Relaxed structures: Fm-3m Ag(111) on P6/mmm YCo5(0001)

3 cells of Ag(111) on 1 of YCo5(0001), with [11-2] along [11-20]; the film is strained by −1.6% and −1.6% in the plane and +1.4% along its normal. The learned potential PET-MAD placed the film on the substrate, for up to three pairs of terminations. DFT then relaxed up to 6 Å on each side of the interface, with the rest of the substrate held and the rest of the film rigid, and the same atoms of each slab alone.

The strained slab of Fm-3m Ag(111) alone (Ag15), relaxed in r2SCAN+rVV10:
15
Lattice="4.9212 0 0 -2.4606 4.2618 0 0 0 23.04" pbc="T T F"
Ag 0.006 0.006 6.745
Ag 2.466 1.427 6.745
Ag 0.006 2.847 6.745
Ag 1.649 0.004 9.143
Ag -0.811 1.425 9.142
Ag 1.65 2.846 9.142
Ag 3.292 0.006 11.52
Ag 0.831 1.427 11.52
Ag -1.63 2.848 11.52
Ag 0.012 0.002 13.901
Ag 2.473 1.423 13.901
Ag 0.012 2.843 13.901
Ag 1.652 0.005 16.295
Ag -0.808 1.426 16.295
Ag 1.652 2.846 16.295

The interface (Ag15Co15Y3), relaxed in r2SCAN+rVV10:
33
Lattice="4.9212 0 0 -2.4606 4.2618 0 0 0 35.84" pbc="T T F"
Co 2.461 0 7.107
Co -1.23 2.131 7.107
Co 1.23 2.131 7.107
Y 0 0 9.051
Co 2.461 1.421 9.051
Co 0 2.841 9.051
Co 2.461 0 10.995
Co -1.23 2.131 10.995
Co 1.23 2.131 10.995
Y 2.46 4.261 12.931
Co 2.458 1.439 12.956
Co 0.001 2.821 12.956
Co 2.461 0.002 14.937
Co 1.228 2.131 14.944
Co 3.69 2.132 14.939
Y -0.001 0.001 16.606
Co 2.473 1.444 16.88
Co -0.013 2.826 16.879
Ag 1.619 2.799 19.144
Ag -0.797 4.245 19.141
Ag 4.08 1.428 19.151
Ag 0.816 1.402 21.543
Ag 3.276 2.836 21.544
Ag 0.825 4.25 21.544
Ag 0.006 0.001 23.925
Ag 2.467 1.421 23.925
Ag 0.006 2.842 23.925
Ag -0.812 1.417 26.306
Ag 1.648 2.838 26.306
Ag -0.812 4.258 26.306
Ag 0.828 1.42 28.7
Ag -1.633 2.841 28.7
Ag 0.828 4.261 28.7
